Relaxed structures from a DFT study of Cr on Hf's site in free-standing monolayer 1T-HfS2

They can include metastable forms and reference structures, such as a clean host or a free molecule. Learned potentials proposed many of the starting structures, and made any amorphous part.

A slab (CrHf63S128, charge +2, net moment 2 μB), relaxed in r2SCAN+rVV10:
192
Lattice="29.0665 0 0 -14.5333 25.1724 0 0 0 19" pbc="T T F"
S 3.65 4.171 7.869
S 1.76 0.825 7.985
S 5.468 1.009 7.995
S -0.133 4.233 7.955
S 7.256 4.165 8.017
S 5.439 7.316 7.995
S 9.078 7.32 8.043
S -1.883 7.373 8.013
S 1.813 7.355 7.952
S -3.667 10.509 8.034
S -0.01 10.508 7.993
S 3.638 10.491 7.998
S 7.267 10.474 8.027
S -5.466 13.643 8.046
S 1.825 13.65 8.015
S 5.462 13.642 8.029
S -1.82 13.652 8.021
S -3.628 16.791 8.041
S 0.013 16.798 8.037
S 3.654 16.799 8.045
S -10.891 22.985 8.023
S -7.251 23.05 8.042
S 9.093 1.03 8.053
S 12.734 1.044 8.082
S 16.381 1.05 8.113
S 10.898 4.179 8.066
S 14.539 4.186 8.1
S 18.175 4.191 8.128
S 25.32 4.248 8.059
S 12.712 7.325 8.08
S 16.343 7.332 8.103
S 19.965 7.341 8.112
S 23.556 7.37 8.068
S 10.896 10.471 8.06
S 14.526 10.473 8.081
S 18.151 10.482 8.09
S 21.767 10.499 8.068
S 9.087 13.629 8.052
S 12.715 13.62 8.067
S 16.344 13.621 8.077
S 19.967 13.633 8.066
S -7.27 16.775 8.053
S 7.287 16.8 8.061
S 10.91 16.783 8.073
S 14.538 16.763 8.072
S 18.162 16.766 8.062
S -9.077 19.901 8.055
S -5.437 19.925 8.051
S -1.799 19.937 8.057
S 1.844 19.946 8.066
S 12.733 19.939 8.111
S 16.353 19.888 8.055
S 5.486 19.955 8.087
S 9.121 19.97 8.105
S 14.554 23.012 8.085
S -3.616 23.07 8.064
S 0.027 23.082 8.081
S 3.676 23.091 8.108
S 20.04 1.054 8.151
S 21.8 4.192 8.153
S 7.334 23.108 8.152
S 10.974 23.204 8.238
S 23.764 1.024 8.27
S 27.66 1.108 8.638
Hf 1.847 3.117 9.128
Hf 5.454 3.105 9.425
Hf 3.624 6.287 9.406
Hf 0.019 6.355 9.36
Hf 5.45 9.433 9.44
Hf -1.815 9.49 9.432
Hf 1.819 9.468 9.417
Hf 0.006 12.613 9.445
Hf 3.64 12.593 9.447
Hf -10.901 25.129 9.376
Hf 9.084 3.129 9.48
Hf 12.713 3.137 9.521
Hf -2.005 3.473 9.502
Hf 7.255 6.273 9.452
Hf 10.886 6.28 9.504
Hf 14.516 6.287 9.536
Hf -3.722 6.446 9.501
Hf 9.073 9.423 9.481
Hf 12.702 9.427 9.513
Hf 16.33 9.436 9.533
Hf -5.489 9.507 9.5
Hf 19.956 9.452 9.537
Hf -7.279 12.608 9.501
Hf -3.63 12.616 9.464
Hf 7.267 12.579 9.473
Hf 10.891 12.569 9.497
Hf 14.523 12.57 9.514
Hf 18.153 12.582 9.522
Hf -9.076 15.721 9.501
Hf -5.439 15.742 9.48
Hf -1.804 15.748 9.469
Hf 1.831 15.744 9.465
Hf 5.459 15.731 9.48
Hf 9.088 15.723 9.499
Hf 12.714 15.706 9.505
Hf 16.346 15.709 9.518
Hf -10.872 18.831 9.501
Hf 14.533 18.837 9.521
Hf -7.244 18.871 9.484
Hf -3.614 18.88 9.487
Hf 0.019 18.885 9.489
Hf 3.652 18.884 9.498
Hf 7.282 18.87 9.521
Hf 10.924 18.861 9.526
Hf -12.658 21.924 9.502
Hf -9.047 22.005 9.481
Hf -5.425 22.014 9.497
Hf -1.797 22.025 9.504
Hf 1.836 22.026 9.52
Hf 5.474 22.026 9.548
Cr -14.301 24.77 9.502
Hf -7.263 25.142 9.475
Hf -3.628 25.163 9.502
Hf 0.006 25.168 9.528
Hf 21.809 0.005 9.594
Hf 16.34 3.144 9.555
Hf 19.957 3.159 9.584
Hf 23.553 3.162 9.642
Hf 18.14 6.302 9.556
Hf 21.755 6.317 9.569
Hf 9.118 22.002 9.575
Hf 12.755 22.005 9.625
Hf 3.639 25.169 9.561
Hf 10.909 25.132 9.873
S -0.254 1.774 10.366
S 1.764 5.103 10.731
S 3.485 2.098 10.763
S 5.388 5.202 10.848
S 3.6 8.343 10.849
S 0.004 8.389 10.848
S 7.211 2.086 10.895
S 10.874 2.089 10.94
S 9.042 5.226 10.914
S -1.806 5.369 10.944
S 7.231 8.362 10.893
S 10.871 8.376 10.936
S -3.628 8.457 10.933
S 1.816 11.527 10.873
S 5.434 11.511 10.888
S 9.063 11.518 10.92
S 12.7 11.526 10.945
S -5.443 11.57 10.932
S -1.807 11.552 10.889
S -7.256 14.697 10.936
S -3.62 14.693 10.911
S 0.012 14.684 10.898
S 3.638 14.673 10.901
S 7.263 14.667 10.919
S 10.895 14.667 10.938
S 18.174 14.684 10.949
S -9.067 17.826 10.941
S -5.435 17.829 10.925
S -1.8 17.829 10.921
S 1.834 17.826 10.921
S 5.465 17.824 10.936
S 9.094 17.814 10.948
S 16.371 17.811 10.948
S -10.867 20.955 10.948
S -7.252 20.964 10.93
S -3.62 20.971 10.935
S 0.017 20.972 10.942
S -12.672 24.075 10.918
S -9.101 24.115 10.89
S -5.456 24.116 10.928
S -1.814 24.117 10.949
S 14.521 2.09 10.972
S 18.161 2.095 11.003
S 21.789 2.107 11.049
S 25.465 2.231 11.047
S 12.69 5.235 10.957
S 16.333 5.245 10.986
S 19.97 5.263 11.008
S 23.621 5.318 10.988
S 14.513 8.388 10.964
S 18.153 8.402 10.98
S 21.798 8.431 10.967
S 16.339 11.538 10.961
S 19.984 11.555 10.955
S 14.529 14.672 10.951
S 12.729 17.805 10.96
S 10.926 20.942 11.005
S 14.605 20.925 10.979
S 3.655 20.971 10.958
S 7.298 20.972 10.983
S 1.829 24.116 10.974
S 5.477 24.12 11.006
S 12.938 24.061 11.016
S 9.096 24.096 11.131

A slab (CrHf35S72, charge +1, net moment 3 μB), relaxed in r2SCAN+rVV10:
108
Lattice="21.7999 0 0 -10.8999 18.8793 0 0 0 19" pbc="T T F"
S 3.655 4.183 7.89
S 1.767 0.848 7.997
S 5.465 1.01 8.018
S -0.124 4.248 7.965
S 7.258 4.169 8.038
S 18.052 4.249 8.049
S 5.442 7.325 8.024
S -1.871 7.376 8.026
S 1.826 7.366 7.98
S -3.648 10.5 8.046
S 0.009 10.513 8.023
S 3.653 10.508 8.037
S -7.248 16.709 8.029
S 9.106 1.033 8.071
S 12.767 1.046 8.118
S 10.9 4.178 8.086
S 14.528 4.184 8.129
S 9.076 7.322 8.06
S 12.701 7.325 8.086
S 16.299 7.359 8.061
S 7.27 10.484 8.06
S 10.894 10.465 8.068
S 14.52 10.472 8.059
S -5.441 13.617 8.055
S -1.798 13.644 8.05
S 9.093 13.638 8.093
S 12.728 13.584 8.056
S 1.849 13.658 8.066
S 5.487 13.674 8.088
S 10.934 16.691 8.066
S -3.613 16.762 8.052
S 0.036 16.786 8.081
S 3.696 16.808 8.128
S 16.492 1.025 8.247
S 7.327 16.915 8.22
S 20.381 1.133 8.632
Hf 1.849 3.119 9.142
Hf 5.444 3.097 9.442
Hf 3.627 6.288 9.438
Hf 0.025 6.352 9.379
Hf -7.298 18.825 9.416
Hf 9.071 3.128 9.499
Hf 12.689 3.149 9.55
Hf -2.01 3.481 9.501
Hf 7.247 6.27 9.474
Hf 10.872 6.288 9.518
Hf 14.49 6.304 9.55
Hf -3.72 6.443 9.5
Hf 5.46 9.437 9.476
Hf 9.074 9.423 9.5
Hf 12.699 9.433 9.516
Hf -5.482 9.495 9.5
Hf -1.805 9.481 9.451
Hf 1.827 9.464 9.45
Hf -7.265 12.583 9.501
Hf -3.619 12.598 9.484
Hf 0.018 12.607 9.481
Hf 3.655 12.587 9.5
Hf 7.298 12.583 9.519
Hf 10.906 12.562 9.507
Hf -9.053 15.678 9.501
Hf -5.433 15.715 9.492
Hf -1.798 15.732 9.5
Hf 1.845 15.738 9.524
Cr -10.684 18.506 9.501
Hf -3.647 18.85 9.48
Hf -0.003 18.869 9.524
Hf 14.54 0.003 9.561
Hf 16.285 3.154 9.622
Hf 5.494 15.712 9.557
Hf 9.144 15.733 9.585
Hf 7.273 18.837 9.859
S -0.272 1.795 10.371
S 3.488 2.111 10.78
S 1.766 5.109 10.753
S 7.213 2.085 10.911
S 5.395 5.203 10.871
S 9.046 5.227 10.933
S 3.61 8.345 10.881
S -3.623 8.443 10.94
S 0.012 8.39 10.872
S 7.244 8.362 10.918
S 10.882 8.378 10.949
S -5.43 11.54 10.942
S -1.795 11.542 10.914
S 1.831 11.529 10.914
S 5.451 11.509 10.928
S 9.089 11.509 10.948
S 12.727 11.521 10.945
S -7.228 14.649 10.944
S -3.611 14.677 10.932
S 0.02 14.68 10.939
S -9.022 17.754 10.936
S -5.458 17.823 10.907
S -1.816 17.825 10.94
S 10.872 2.09 10.963
S 14.506 2.101 11.02
S 18.181 2.23 11.036
S 12.69 5.248 10.977
S 16.347 5.308 10.975
S -1.807 5.37 10.953
S 14.53 8.409 10.954
S 10.953 14.631 10.971
S 3.66 14.678 10.961
S 7.292 14.651 10.982
S 1.834 17.828 10.976
S 9.281 17.772 11.004
S 5.449 17.804 11.11

A slab (CrHf35S72, charge +1, net moment 3 μB), relaxed in rev-vdW-DF2:
108
Lattice="21.7761 0 0 -10.888 18.8586 0 0 0 19" pbc="T T F"
S -0.129 4.237 7.939
S 3.66 4.18 7.866
S 1.749 0.834 7.975
S 5.458 1.009 7.999
S 7.254 4.165 8.028
S 18.03 4.232 8.045
S 5.443 7.317 8.009
S -1.874 7.364 8.003
S 1.83 7.358 7.954
S -3.649 10.487 8.026
S 0.01 10.501 7.998
S 3.654 10.499 8.018
S 7.268 10.474 8.05
S 14.502 10.457 8.048
S -5.439 13.603 8.037
S -1.797 13.63 8.028
S 1.851 13.645 8.048
S 12.712 13.57 8.042
S -7.245 16.687 8.008
S -3.611 16.744 8.033
S 10.918 16.676 8.047
S 9.099 1.034 8.06
S 12.757 1.047 8.114
S 10.891 4.175 8.083
S 14.516 4.177 8.131
S 9.071 7.314 8.055
S 12.689 7.315 8.085
S 16.279 7.343 8.052
S 10.885 10.453 8.061
S 9.086 13.629 8.086
S 5.486 13.663 8.077
S 0.037 16.77 8.066
S 3.695 16.792 8.119
S 7.324 16.904 8.218
S 16.479 1.023 8.251
S 20.352 1.1 8.624
Hf 1.85 3.119 9.122
Hf 5.438 3.093 9.439
Hf 0.026 6.343 9.358
Hf 3.626 6.284 9.432
Hf -1.803 9.47 9.438
Hf 1.825 9.453 9.438
Hf -7.301 18.806 9.4
Hf 9.062 3.124 9.504
Hf -2 3.463 9.5
Hf 7.24 6.264 9.478
Hf 10.861 6.282 9.53
Hf -3.714 6.433 9.5
Hf 5.457 9.43 9.474
Hf 9.066 9.414 9.506
Hf 12.687 9.424 9.524
Hf -5.477 9.486 9.5
Hf -7.261 12.576 9.499
Hf -3.617 12.583 9.475
Hf 0.017 12.594 9.469
Hf 3.651 12.572 9.496
Hf 7.296 12.575 9.522
Hf 10.895 12.552 9.509
Hf -9.048 15.671 9.498
Hf -5.429 15.699 9.488
Hf -1.798 15.714 9.493
Hf 1.844 15.721 9.522
Cr -10.664 18.47 9.497
Hf -3.65 18.828 9.476
Hf -0.007 18.847 9.526
Hf 14.522 0.002 9.569
Hf 12.677 3.146 9.562
Hf 16.27 3.149 9.643
Hf 14.476 6.296 9.562
Hf 5.49 15.695 9.561
Hf 9.139 15.726 9.597
Hf 7.262 18.816 9.877
S -0.241 1.782 10.374
S 1.763 5.098 10.749
S 3.475 2.108 10.781
S 7.2 2.08 10.923
S 5.387 5.196 10.881
S 3.603 8.335 10.886
S -3.611 8.433 10.948
S 0.013 8.377 10.869
S 7.234 8.353 10.934
S -1.792 11.528 10.915
S 1.827 11.514 10.917
S 5.444 11.496 10.939
S -3.608 14.659 10.937
S 0.018 14.66 10.945
S -9.014 17.742 10.948
S -5.459 17.804 10.912
S -1.817 17.802 10.949
S 10.856 2.084 10.982
S 14.489 2.095 11.047
S 9.034 5.22 10.952
S 12.677 5.242 11.002
S 16.336 5.305 10.998
S -1.792 5.36 10.956
S 10.871 8.371 10.971
S 14.519 8.404 10.974
S -5.42 11.529 10.951
S 9.081 11.5 10.965
S 12.715 11.512 10.961
S -7.22 14.635 10.954
S 7.286 14.636 11
S 10.947 14.619 10.988
S 3.654 14.659 10.972
S 1.829 17.804 10.991
S 9.293 17.76 11.022
S 18.171 2.23 11.061
S 5.438 17.778 11.134

A slab (CrHf63S128, charge +1, net moment 3 μB), relaxed in r2SCAN+rVV10:
192
Lattice="29.0665 0 0 -14.5333 25.1724 0 0 0 19" pbc="T T F"
S 3.647 4.18 7.875
S 1.763 0.846 7.99
S 5.456 1.006 8.005
S 9.088 1.03 8.048
S -0.132 4.25 7.958
S 7.251 4.167 8.016
S 5.436 7.322 7.999
S 9.075 7.323 8.042
S -1.883 7.38 8.017
S 1.815 7.362 7.96
S -3.665 10.512 8.036
S -0.007 10.512 7.998
S 3.64 10.496 8.004
S 7.266 10.478 8.031
S -5.461 13.641 8.048
S 5.465 13.645 8.035
S -1.816 13.652 8.026
S 1.828 13.652 8.022
S -3.625 16.787 8.044
S 0.016 16.797 8.041
S 3.657 16.8 8.05
S -10.882 22.994 8.024
S -7.255 23.045 8.043
S 12.73 1.042 8.075
S 16.377 1.049 8.106
S 20.035 1.054 8.143
S 10.894 4.179 8.06
S 14.535 4.185 8.093
S 18.171 4.191 8.12
S 21.793 4.196 8.146
S 25.313 4.257 8.053
S 12.709 7.325 8.076
S 16.341 7.33 8.096
S 19.963 7.34 8.106
S 23.555 7.372 8.066
S 10.895 10.473 8.06
S 14.525 10.472 8.077
S 18.151 10.478 8.084
S 21.771 10.495 8.066
S 9.088 13.632 8.057
S 12.715 13.62 8.067
S 16.345 13.615 8.072
S 19.974 13.623 8.064
S -7.263 16.771 8.054
S 7.289 16.801 8.067
S 10.91 16.784 8.077
S 14.538 16.757 8.069
S 18.173 16.751 8.061
S -9.068 19.897 8.055
S -5.436 19.919 8.053
S -1.798 19.934 8.056
S 1.845 19.944 8.066
S 12.733 19.934 8.102
S 16.369 19.87 8.058
S 5.488 19.954 8.089
S 9.121 19.97 8.106
S 14.57 22.983 8.072
S -3.618 23.067 8.059
S 0.026 23.079 8.077
S 3.674 23.09 8.106
S 7.33 23.107 8.149
S 10.962 23.211 8.231
S 23.757 1.032 8.26
S 27.643 1.135 8.633
Hf 1.845 3.115 9.134
Hf 5.445 3.094 9.425
Hf 3.624 6.286 9.417
Hf 0.021 6.357 9.367
Hf 5.452 9.434 9.445
Hf -1.813 9.492 9.435
Hf 1.82 9.47 9.425
Hf -10.93 25.112 9.408
Hf 9.076 3.124 9.474
Hf 12.708 3.135 9.514
Hf 16.336 3.143 9.546
Hf -2.013 3.486 9.501
Hf 7.251 6.269 9.451
Hf 10.883 6.279 9.498
Hf 14.513 6.287 9.529
Hf 18.137 6.302 9.548
Hf -3.725 6.453 9.5
Hf 9.074 9.424 9.482
Hf 12.702 9.429 9.51
Hf 16.331 9.439 9.527
Hf -5.491 9.511 9.5
Hf 19.957 9.453 9.531
Hf -7.282 12.613 9.5
Hf -3.631 12.616 9.469
Hf 0.007 12.616 9.452
Hf 3.643 12.596 9.454
Hf 7.271 12.583 9.479
Hf 10.895 12.573 9.499
Hf 14.526 12.575 9.512
Hf 18.156 12.584 9.515
Hf -9.081 15.73 9.5
Hf -5.443 15.74 9.485
Hf -1.806 15.749 9.473
Hf 1.832 15.747 9.47
Hf 5.464 15.735 9.486
Hf 9.097 15.73 9.504
Hf 12.722 15.714 9.507
Hf 16.354 15.714 9.508
Hf -10.882 18.848 9.501
Hf 14.551 18.848 9.509
Hf -7.252 18.867 9.492
Hf -3.619 18.88 9.488
Hf 0.017 18.886 9.49
Hf 3.654 18.887 9.501
Hf 7.289 18.874 9.526
Hf 10.938 18.872 9.531
Hf -12.678 21.958 9.5
Hf -9.065 21.994 9.491
Hf -5.436 22.012 9.493
Hf -1.803 22.024 9.5
Hf 1.835 22.026 9.517
Hf 5.478 22.028 9.548
Cr -14.317 24.8 9.501
Hf -7.28 25.136 9.468
Hf -3.638 25.159 9.495
Hf 0 25.167 9.52
Hf 21.811 0.004 9.583
Hf 19.955 3.158 9.575
Hf 23.551 3.161 9.634
Hf 21.753 6.316 9.565
Hf 9.131 22.004 9.573
Hf 12.783 22.023 9.593
Hf 3.637 25.168 9.555
Hf 10.912 25.132 9.867
S -0.271 1.8 10.37
S 1.762 5.114 10.74
S 3.486 2.112 10.769
S 7.211 2.086 10.893
S 10.871 2.088 10.933
S 5.391 5.206 10.85
S 9.042 5.225 10.91
S -1.81 5.379 10.948
S 3.603 8.349 10.856
S 0.003 8.397 10.854
S 7.233 8.363 10.894
S 10.872 8.374 10.933
S -3.629 8.459 10.935
S 1.818 11.531 10.88
S 5.436 11.513 10.894
S 9.066 11.517 10.923
S 12.702 11.524 10.944
S -5.441 11.566 10.934
S -1.805 11.554 10.894
S -7.252 14.686 10.936
S -3.616 14.692 10.916
S 0.015 14.686 10.903
S 3.641 14.677 10.907
S 7.266 14.669 10.924
S 10.899 14.667 10.941
S 14.534 14.668 10.947
S 18.174 14.675 10.946
S -9.059 17.81 10.94
S -5.43 17.825 10.928
S -1.798 17.83 10.922
S 1.835 17.828 10.924
S 5.467 17.827 10.94
S 16.37 17.802 10.946
S -10.858 20.932 10.942
S -7.247 20.961 10.931
S -3.619 20.971 10.932
S 0.015 20.974 10.94
S -12.655 24.046 10.931
S -9.096 24.112 10.898
S -5.458 24.116 10.923
S -1.816 24.117 10.943
S 14.517 2.09 10.965
S 18.157 2.096 10.996
S 21.783 2.109 11.04
S 25.452 2.239 11.043
S 12.688 5.233 10.95
S 16.33 5.243 10.978
S 19.966 5.262 11.002
S 23.616 5.321 10.984
S 14.512 8.385 10.959
S 18.152 8.399 10.974
S 21.796 8.43 10.964
S 16.341 11.533 10.956
S 19.983 11.55 10.952
S 9.097 17.816 10.951
S 12.736 17.805 10.956
S 14.594 20.921 10.976
S 3.653 20.975 10.958
S 7.299 20.977 10.983
S 10.933 20.95 10.995
S 1.826 24.118 10.969
S 5.474 24.125 11
S 12.919 24.069 11.011
S 9.09 24.104 11.125

A slab (CrHf35S72, net moment 2 μB), relaxed in rev-vdW-DF2:
108
Lattice="21.7761 0 0 -10.888 18.8586 0 0 0 19" pbc="T T F"
S 5.422 1.033 8.046
S 9.068 1.036 8.048
S 12.709 1.036 8.048
S 16.354 1.033 8.046
S 3.606 4.178 8.045
S 7.253 4.187 8.032
S 10.888 4.186 8.033
S 14.524 4.187 8.033
S 18.17 4.178 8.046
S 5.432 7.334 8.047
S 9.07 7.336 8.033
S 12.707 7.336 8.033
S 16.345 7.334 8.047
S 7.252 10.488 8.047
S 10.888 10.484 8.032
S 14.524 10.488 8.047
S 9.072 13.646 8.045
S 12.704 13.646 8.045
S 1.731 0.999 8.071
S 20.045 0.999 8.071
S 0 4.186 8.05
S -1.804 7.331 8.064
S 1.805 7.331 8.064
S -3.622 10.481 8.064
S 0 10.477 8.072
S 3.623 10.481 8.063
S -5.441 13.631 8.065
S -1.815 13.62 8.073
S 1.815 13.62 8.073
S 5.442 13.631 8.064
S -7.262 16.765 8.051
S -3.637 16.756 8.065
S 0 16.755 8.064
S 3.638 16.756 8.065
S 7.263 16.765 8.051
S 10.888 16.86 8.071
Cr 0 0 9.499
Hf 3.54 -0.001 9.499
Hf 7.227 0 9.5
Hf 10.888 0 9.5
Hf 14.55 0 9.5
Hf 18.235 0 9.499
Hf -1.77 3.066 9.499
Hf 1.77 3.066 9.499
Hf 5.418 3.128 9.471
Hf 9.065 3.137 9.48
Hf 12.711 3.137 9.48
Hf 16.358 3.128 9.472
Hf -3.613 6.258 9.499
Hf 0 6.256 9.527
Hf 3.613 6.258 9.499
Hf 7.249 6.282 9.479
Hf 10.888 6.286 9.476
Hf 14.527 6.282 9.48
Hf -5.444 9.429 9.5
Hf -1.815 9.419 9.52
Hf 1.816 9.419 9.519
Hf 5.444 9.429 9.499
Hf 9.072 9.439 9.48
Hf 12.704 9.44 9.48
Hf -7.274 12.6 9.5
Hf -3.638 12.576 9.52
Hf 0 12.572 9.524
Hf 3.639 12.576 9.52
Hf 7.275 12.6 9.5
Hf 10.888 12.602 9.471
Hf -5.47 15.731 9.529
Hf -1.823 15.721 9.52
Hf 1.823 15.721 9.52
Hf 5.47 15.73 9.528
Hf -9.118 15.792 9.499
Hf 9.118 15.792 9.499
S 0 1.998 10.927
S 3.625 2.093 10.948
S 7.25 2.103 10.935
S 10.888 2.103 10.936
S 14.526 2.103 10.935
S 18.152 2.092 10.948
S 5.446 5.228 10.935
S 9.073 5.238 10.927
S 12.703 5.239 10.927
S 16.33 5.228 10.935
S 7.266 8.377 10.936
S 10.888 8.382 10.927
S 14.51 8.378 10.936
S 9.084 11.528 10.935
S 12.692 11.528 10.935
S 10.888 14.673 10.948
S -9.158 17.859 10.927
S 9.158 17.859 10.927
S -1.815 5.212 10.953
S 1.816 5.212 10.953
S -3.636 8.371 10.952
S 0 8.374 10.967
S 3.636 8.371 10.952
S -5.457 11.524 10.952
S -1.818 11.522 10.967
S 1.819 11.522 10.967
S 5.457 11.524 10.952
S -7.283 14.68 10.954
S -3.635 14.671 10.968
S 0 14.672 10.967
S 3.636 14.671 10.967
S 7.283 14.68 10.953
S -5.466 17.825 10.954
S -1.82 17.822 10.952
S 1.821 17.822 10.952
S 5.467 17.825 10.953

A slab (CrHf63S128, net moment 2 μB), relaxed in r2SCAN+rVV10:
192
Lattice="29.0665 0 0 -14.5333 25.1724 0 0 0 19" pbc="T T F"
S 7.259 4.191 8.044
S 10.896 4.19 8.043
S 14.533 4.189 8.042
S 18.171 4.189 8.043
S 21.807 4.191 8.044
S 9.076 7.341 8.043
S 12.714 7.34 8.036
S 16.353 7.34 8.036
S 19.991 7.341 8.043
S 10.895 10.491 8.042
S 14.533 10.491 8.035
S 18.172 10.491 8.042
S 12.714 13.641 8.041
S 16.353 13.641 8.042
S 14.534 16.79 8.041
S 1.744 1.007 8.078
S 5.43 1.038 8.052
S 9.074 1.04 8.057
S 12.714 1.04 8.057
S 16.353 1.04 8.058
S 19.992 1.04 8.057
S 23.636 1.038 8.052
S 27.323 1.007 8.078
S 0.001 4.192 8.059
S 3.613 4.184 8.054
S 25.453 4.184 8.054
S -1.807 7.337 8.073
S 1.807 7.337 8.073
S 5.437 7.339 8.058
S 23.629 7.339 8.058
S -3.625 10.489 8.075
S 0 10.487 8.084
S 3.625 10.488 8.075
S 7.257 10.49 8.058
S 21.809 10.49 8.058
S -5.443 13.639 8.076
S -1.814 13.636 8.089
S 1.814 13.636 8.089
S 5.443 13.638 8.075
S 9.077 13.641 8.057
S 19.99 13.642 8.057
S -7.262 16.788 8.073
S -3.63 16.783 8.088
S 0 16.781 8.093
S 3.63 16.783 8.088
S 7.262 16.788 8.072
S 10.896 16.794 8.055
S 18.171 16.794 8.055
S -9.083 19.939 8.07
S -5.451 19.929 8.081
S -1.817 19.925 8.088
S 1.817 19.925 8.088
S 5.451 19.929 8.081
S 9.083 19.939 8.07
S 12.717 19.952 8.05
S 16.35 19.952 8.05
S -10.903 23.077 8.056
S -7.275 23.069 8.071
S -3.637 23.068 8.074
S 0 23.067 8.075
S 3.637 23.068 8.073
S 7.275 23.069 8.07
S 10.903 23.077 8.056
S 14.533 23.159 8.077
Cr 0.001 -0.001 9.493
Hf 3.548 0 9.493
Hf 7.229 0 9.496
Hf 10.886 0 9.499
Hf 14.533 0 9.5
Hf 18.181 0 9.499
Hf 21.838 0 9.496
Hf 25.519 0.001 9.493
Hf -1.774 3.072 9.494
Hf 1.774 3.072 9.496
Hf 5.421 3.13 9.471
Hf 9.067 3.139 9.481
Hf 12.711 3.144 9.481
Hf 16.355 3.144 9.482
Hf 20 3.139 9.481
Hf 23.646 3.13 9.471
Hf -3.614 6.26 9.498
Hf 0 6.259 9.523
Hf 3.614 6.26 9.498
Hf 7.252 6.282 9.481
Hf 10.893 6.289 9.475
Hf 14.533 6.291 9.471
Hf 18.174 6.289 9.474
Hf 21.815 6.283 9.481
Hf -5.443 9.427 9.5
Hf -1.815 9.422 9.517
Hf 1.815 9.422 9.517
Hf 5.443 9.427 9.5
Hf 9.078 9.436 9.481
Hf 12.715 9.441 9.471
Hf 16.352 9.44 9.47
Hf 19.988 9.436 9.481
Hf -7.267 12.586 9.5
Hf -3.633 12.58 9.519
Hf 0 12.577 9.526
Hf 3.633 12.58 9.519
Hf 7.267 12.586 9.499
Hf 10.9 12.592 9.48
Hf 14.533 12.595 9.472
Hf 18.166 12.592 9.481
Hf -9.09 15.745 9.498
Hf -5.455 15.736 9.518
Hf -1.818 15.732 9.53
Hf 1.818 15.732 9.53
Hf 5.455 15.736 9.517
Hf 9.091 15.745 9.497
Hf 12.719 15.75 9.478
Hf 16.348 15.751 9.479
Hf -10.918 18.912 9.495
Hf -7.281 18.89 9.515
Hf -3.641 18.883 9.525
Hf 0 18.881 9.53
Hf 3.641 18.883 9.525
Hf 7.281 18.89 9.514
Hf 10.919 18.912 9.494
Hf 14.533 18.913 9.468
Hf -9.112 22.043 9.52
Hf -5.466 22.033 9.515
Hf -1.822 22.028 9.518
Hf 1.822 22.028 9.517
Hf 5.466 22.033 9.515
Hf 9.112 22.043 9.519
Hf -12.759 22.099 9.492
Hf 12.759 22.1 9.493
S 0 2.012 10.91
S 3.629 2.094 10.932
S 7.256 2.102 10.922
S 10.895 2.104 10.924
S 14.533 2.105 10.924
S 18.171 2.104 10.924
S 21.811 2.102 10.922
S 25.438 2.094 10.932
S -1.816 5.219 10.94
S 1.816 5.219 10.94
S 5.449 5.232 10.923
S 9.082 5.243 10.916
S 12.716 5.247 10.912
S 16.35 5.247 10.912
S 19.985 5.243 10.916
S 23.617 5.232 10.923
S -3.637 8.377 10.94
S 3.637 8.377 10.94
S 7.271 8.383 10.925
S 10.902 8.389 10.912
S 14.533 8.391 10.907
S 18.164 8.389 10.912
S 21.796 8.383 10.925
S -5.457 11.53 10.942
S 5.457 11.53 10.942
S 9.09 11.534 10.923
S 12.72 11.537 10.911
S 16.347 11.537 10.911
S 19.976 11.534 10.924
S -7.277 14.682 10.941
S 7.277 14.682 10.94
S 10.909 14.685 10.922
S 14.533 14.686 10.913
S 18.158 14.685 10.923
S -9.097 17.835 10.937
S 9.097 17.835 10.937
S 12.727 17.837 10.92
S 16.34 17.837 10.92
S -10.922 20.99 10.937
S 10.922 20.99 10.936
S 14.534 20.982 10.93
S -9.106 24.135 10.937
S -5.461 24.133 10.939
S -1.82 24.133 10.941
S 1.82 24.133 10.941
S 5.461 24.133 10.938
S 9.106 24.135 10.937
S -12.79 24.165 10.908
S 12.79 24.166 10.908
S 0 8.38 10.953
S -1.819 11.53 10.957
S 1.82 11.53 10.957
S -3.639 14.681 10.958
S 0 14.68 10.965
S 3.64 14.681 10.958
S -5.459 17.832 10.955
S -1.82 17.832 10.964
S 1.82 17.832 10.964
S 5.459 17.832 10.954
S -7.276 20.982 10.951
S -3.639 20.983 10.955
S 0 20.984 10.958
S 3.639 20.983 10.955
S 7.276 20.982 10.95
